Relaxed surfaces of MgMnNi4 (F-43m)

Miller indices refer to the conventional cell with roughly a = 6.7 Å. A slab's termination, or an adsorbate's site, needn't be the most stable one. Unless it was free, the lattice is the bulk crystal's, which may come from another functional.

A (111) slab (3 Mg, 3 Mn and 12 Ni atoms, net moment 18.2 μB), relaxed in r2SCAN with the first 6 atoms held:
18
Lattice="4.72 0 0 -2.36 4.0876 0 0 0 24.4363" pbc="T T F"
Ni 2.36 0 11.014
Ni -1.18 2.044 11.014
Ni 1.18 2.044 11.014
Mn 0 0 12.459
Ni 2.36 1.363 12.941
Mg 0 2.725 13.422
Ni 0 1.354 7.217
Ni -1.187 3.411 7.217
Ni 1.187 3.411 7.217
Mn 2.36 1.363 8.441
Ni 0 2.725 9.096
Mg 0 0 9.559
Ni 1.178 0.68 14.895
Ni 3.542 0.68 14.895
Ni 2.36 2.728 14.895
Mn 0 2.725 16.189
Ni 0 0 16.827
Mg 2.36 1.363 17.249

A (111) slab (3 Mg, 3 Mn and 12 Ni atoms, net moment 18.4 μB), relaxed in r2SCAN with the first 6 atoms held:
18
Lattice="4.72 0 0 -2.36 4.0876 0 0 0 24.4363" pbc="T T F"
Mn 0 0 11.014
Ni 2.36 1.363 11.495
Mg 0 2.725 11.977
Ni 1.18 0.681 13.423
Ni 3.54 0.681 13.423
Ni 2.36 2.725 13.423
Mn 2.36 1.363 7.413
Ni 0 2.725 7.606
Mg 0 0 8.126
Ni -1.172 2.048 9.563
Ni 1.172 2.048 9.563
Ni 0 4.079 9.563
Mn 0 2.725 14.891
Ni 0 0 15.333
Mg 2.36 1.363 15.922
Ni 0 1.375 17.2
Ni -1.17 3.4 17.2
Ni 1.17 3.4 17.2

A (311) slab (6 Mg, 6 Mn and 24 Ni atoms, net moment 37 μB), relaxed in r2SCAN with the first 12 atoms held:
36
Lattice="4.72 0 0 -2.36 7.8272 0 0 0 25.6408" pbc="T T F"
Mg 2.36 0.712 11.185
Ni 1.18 3.202 11.437
Ni 3.54 3.202 11.437
Ni 2.36 7.116 11.437
Mn 0 5.692 11.688
Ni 0 1.423 12.443
Mg 2.36 4.981 13.198
Ni 0 3.558 13.449
Ni -1.18 7.471 13.449
Ni 1.18 7.471 13.449
Mn 2.36 2.135 13.701
Ni 0 5.693 14.456
Mg 0 0.027 7.178
Ni 0 6.201 7.443
Ni 1.152 2.591 7.476
Ni 3.568 2.591 7.476
Mn 2.36 4.951 7.839
Ni 2.36 0.698 8.279
Mg 0 4.254 9.235
Ni 2.36 2.817 9.438
Ni -1.179 6.77 9.391
Ni 1.179 6.77 9.391
Mn 0 1.427 9.649
Ni 2.36 4.987 10.452
Mg 0 1.396 15.159
Ni 2.36 0.005 15.454
Ni -1.179 3.915 15.472
Ni 1.179 3.915 15.472
Mn 2.36 6.401 15.737
Ni 2.36 2.162 16.542
Mg 0 5.714 17.296
Ni 1.163 0.36 17.412
Ni 3.556 0.36 17.412
Mn 0 2.764 17.54
Ni 2.36 4.328 17.454
Ni 2.36 6.416 18.308

A (100) slab (8 Mg, 8 Mn and 32 Ni atoms, net moment 49.4 μB), relaxed in r2SCAN:
48
Lattice="6.675 0 0 0 6.675 0 0 0 27.6701" pbc="T T F"
Mn 5.006 1.669 7.472
Ni 2.581 0.957 8.049
Ni 0.757 2.381 8.049
Ni 5.718 4.094 8.049
Ni 4.294 5.918 8.049
Mg 3.225 3.45 8.75
Mg 0.112 6.563 8.75
Ni 0.808 4.146 9.635
Ni 2.529 5.867 9.635
Ni 4.181 0.843 9.728
Ni 5.832 2.494 9.728
Mn 1.669 1.669 10.462
Mn 5.006 5.006 10.462
Ni 2.503 4.172 11.291
Ni 0.835 5.84 11.291
Ni 5.852 0.823 11.363
Ni 4.16 2.515 11.363
Mg 3.339 0.001 12.167
Mg 6.674 3.336 12.167
Ni 0.857 0.813 13
Ni 2.481 2.525 13
Ni 4.15 4.194 13
Ni 5.862 5.818 13
Mn 5.006 1.669 13.842
Mn 1.669 5.006 13.828
Ni 2.525 0.857 14.67
Ni 0.813 2.481 14.67
Ni 5.818 4.15 14.67
Ni 4.194 5.862 14.67
Mg 3.336 3.339 15.503
Mg 0.001 6.674 15.503
Ni 0.823 4.16 16.307
Ni 2.515 5.852 16.307
Ni 4.172 0.835 16.379
Ni 5.84 2.503 16.379
Mn 1.669 1.669 17.208
Mn 5.006 5.006 17.208
Ni 2.494 4.181 17.942
Ni 0.843 5.832 17.942
Ni 5.867 0.808 18.035
Ni 4.146 2.529 18.035
Mg 3.45 0.112 18.92
Mg 6.563 3.225 18.92
Ni 0.957 0.757 19.621
Ni 2.381 2.581 19.621
Ni 4.094 4.294 19.621
Ni 5.918 5.718 19.621
Mn 1.669 5.006 20.198

A (110) slab (10 Mg, 10 Mn and 40 Ni atoms, net moment 62 μB), relaxed in r2SCAN:
60
Lattice="6.675 0 0 0 9.4399 0 0 0 26.1201" pbc="T T F"
Ni 2.646 4.771 7.263
Ni 5.741 7.02 7.253
Mg 3.31 2.353 8.332
Ni 0.82 5.884 8.288
Mg 3.272 7.117 8.307
Ni 0.867 3.529 8.374
Ni 0.765 8.28 8.397
Ni 0.81 1.176 8.47
Mn 5.006 4.782 8.466
Mn 5.098 9.374 8.541
Ni 5.808 2.382 9.446
Ni 2.528 9.43 9.435
Ni 2.495 4.717 9.542
Ni 5.846 7.071 9.549
Ni 4.174 1.185 10.656
Mn 1.67 2.358 10.688
Ni 4.17 3.544 10.704
Mg 0.021 4.717 10.717
Ni 4.162 5.903 10.736
Mn 1.674 7.077 10.679
Ni 4.169 8.251 10.704
Mg 0.033 0.001 10.762
Ni 2.501 0.006 11.844
Ni 5.838 2.367 11.868
Ni 2.503 4.714 11.91
Ni 5.849 7.067 11.892
Mn 4.988 0.003 13.054
Ni 0.83 1.186 13.054
Mg 3.338 2.36 13.06
Ni 0.83 3.534 13.066
Mn 4.988 4.717 13.066
Ni 0.849 5.902 13.066
Mg 3.337 7.08 13.06
Ni 0.849 8.258 13.054
Ni 2.503 0.006 14.21
Ni 5.849 7.092 14.229
Ni 5.838 2.353 14.253
Ni 2.501 4.714 14.276
Mg 0.021 0.003 15.404
Ni 4.17 1.176 15.416
Mn 1.67 2.362 15.432
Mg 0.033 4.719 15.358
Ni 4.169 5.909 15.416
Mn 1.674 7.083 15.441
Ni 4.162 8.257 15.385
Ni 4.174 3.535 15.464
Ni 2.495 0.003 16.578
Ni 5.846 7.089 16.571
Ni 5.808 2.338 16.674
Ni 2.528 4.73 16.685
Ni 0.81 3.544 17.65
Mn 5.098 4.786 17.579
Ni 0.867 1.191 17.746
Ni 0.765 5.88 17.724
Mn 5.006 9.378 17.654
Mg 3.31 2.367 17.788
Mg 3.272 7.043 17.813
Ni 0.82 8.276 17.832
Ni 5.741 7.14 18.867
Ni 2.646 9.389 18.857

A (211) slab (8 Mg, 8 Mn and 32 Ni atoms, net moment 49.3 μB), relaxed in r2SCAN with the first 18 atoms held:
48
Lattice="4.72 0 0 0 11.5615 0 0 0 24.5389" pbc="T T F"
Mg 0 0 10.566
Ni 0 4.336 10.566
Mn 0 8.671 10.566
Ni 2.36 10.116 10.566
Ni 1.18 2.409 11.248
Ni 3.54 2.409 11.248
Ni 2.36 0.482 11.929
Mn 2.36 4.817 11.929
Ni 0 6.262 11.929
Mg 2.36 7.708 11.929
Ni 1.18 10.116 12.61
Ni 3.54 10.116 12.61
Mn 0 0.963 13.291
Ni 2.36 2.409 13.291
Mg 0 3.854 13.291
Ni 0 8.19 13.291
Ni 1.18 6.262 13.973
Ni 3.54 6.262 13.973
Ni 1.193 2.553 7.249
Ni 3.526 2.553 7.249
Ni 2.36 6.054 7.838
Ni 0 0.542 7.884
Mg 0 7.722 7.86
Mn 0 4.757 8.006
Ni 1.163 10.152 8.568
Ni 3.557 10.152 8.568
Mn 2.36 0.938 9.03
Ni 2.36 8.163 9.079
Ni 0 2.401 9.232
Mg 2.36 3.823 9.264
Ni 1.182 6.265 9.862
Ni 3.538 6.265 9.862
Mg 2.36 11.539 14.602
Ni 2.36 4.337 14.66
Mn 2.36 8.661 14.672
Ni 0 10.134 14.658
Ni 1.179 2.41 15.34
Ni 3.541 2.41 15.34
Mn 0 4.779 15.886
Ni 2.36 6.263 16.036
Ni 0 0.512 16.104
Mg 0 7.701 16.1
Ni 1.198 10.133 16.652
Ni 3.522 10.133 16.652
Mn 2.36 0.949 17.181
Ni 2.36 8.206 17.187
Mg 2.36 3.924 17.337
Ni 0 2.545 17.353

A (331) slab (7 Mg, 7 Mn and 28 Ni atoms, net moment 43.5 μB), relaxed in r2SCAN with the first 16 atoms held:
42
Lattice="4.72 0 0 2.36 10.2869 0 0 0 24.848" pbc="T T F"
Mg 2.36 3.79 10.414
Ni 1.18 1.353 10.988
Ni 3.54 1.353 10.988
Ni 2.36 6.497 10.988
Mn 2.36 9.204 11.563
Ni 4.72 3.249 11.754
Mg 4.72 7.58 11.945
Ni 2.36 0 12.52
Ni 1.18 5.143 12.52
Ni 3.54 5.143 12.52
Mn 2.36 2.707 13.094
Ni 2.36 7.039 13.285
Mg 4.72 1.083 13.477
Ni 4.72 3.79 14.051
Ni 3.54 8.933 14.051
Ni 5.9 8.933 14.051
Ni 4.72 2.064 7.269
Mg 4.72 6.442 7.49
Ni 1.189 4.019 7.968
Ni 3.531 4.019 7.968
Ni 4.72 9.375 7.955
Mn 2.36 1.663 8.513
Ni 2.36 5.891 8.727
Mg 2.36 10.238 8.838
Ni 3.544 7.854 9.401
Ni 5.896 7.854 9.401
Ni 4.72 2.688 9.464
Mn 4.72 5.382 10.052
Ni 4.72 9.741 10.222
Mn 4.72 6.524 14.633
Ni 2.36 0.532 14.826
Mg 2.36 4.9 14.914
Ni 1.179 2.415 15.622
Ni 3.541 2.415 15.622
Ni 2.36 7.619 15.635
Mn 4.72 0.057 16.05
Ni 4.72 4.337 16.322
Mg 4.72 8.625 16.589
Ni 3.533 6.17 17.002
Ni 5.907 6.17 17.002
Ni 2.36 1.008 17.086
Mn 2.36 3.839 17.406

A (210) slab (7 Mg, 7 Mn and 28 Ni atoms, net moment 43.8 μB), relaxed in r2SCAN with the first 16 atoms held:
42
Lattice="6.675 0 0 -3.3375 7.4629 0 0 0 24.7682" pbc="T T F"
Mn 1.669 0.746 10.518
Ni 0.834 3.358 10.891
Ni 2.503 7.09 10.892
Mg 0 5.97 11.265
Ni 4.172 1.119 11.638
Ni 2.503 4.851 11.638
Mn -1.669 3.731 12.011
Ni 2.503 2.612 12.384
Ni -2.503 6.343 12.384
Mg 0 1.493 12.757
Ni 2.503 0.373 13.13
Ni 0.834 4.105 13.13
Mn 1.669 6.717 13.504
Ni 4.172 1.866 13.877
Ni -0.834 5.597 13.877
Mg 3.338 4.478 14.25
Ni 2.556 3.365 7.316
Mn 4.958 2.379 7.785
Ni 2.559 1.175 8.048
Ni 4.114 4.841 7.989
Mg 0.041 0.006 8.255
Ni 0.841 2.583 8.649
Ni -0.851 6.386 8.662
Mn 1.624 5.18 9.051
Ni 4.231 0.345 9.342
Ni -0.808 4.137 9.381
Mg 3.309 3.011 9.855
Ni -0.83 1.866 10.138
Ni -2.493 5.633 10.146
Ni -0.846 3.362 14.637
Ni -2.499 7.092 14.628
Mn 1.675 2.23 14.971
Ni 5.861 1.124 15.423
Ni 0.85 4.878 15.352
Mg 3.436 0.045 15.821
Ni 4.115 2.691 16.083
Ni 2.588 6.321 16.198
Mn -1.664 5.265 16.38
Ni 0.99 0.424 16.787
Ni 2.458 4.06 16.796
Mg -0.021 2.974 17.164
Ni 0.663 5.505 17.519
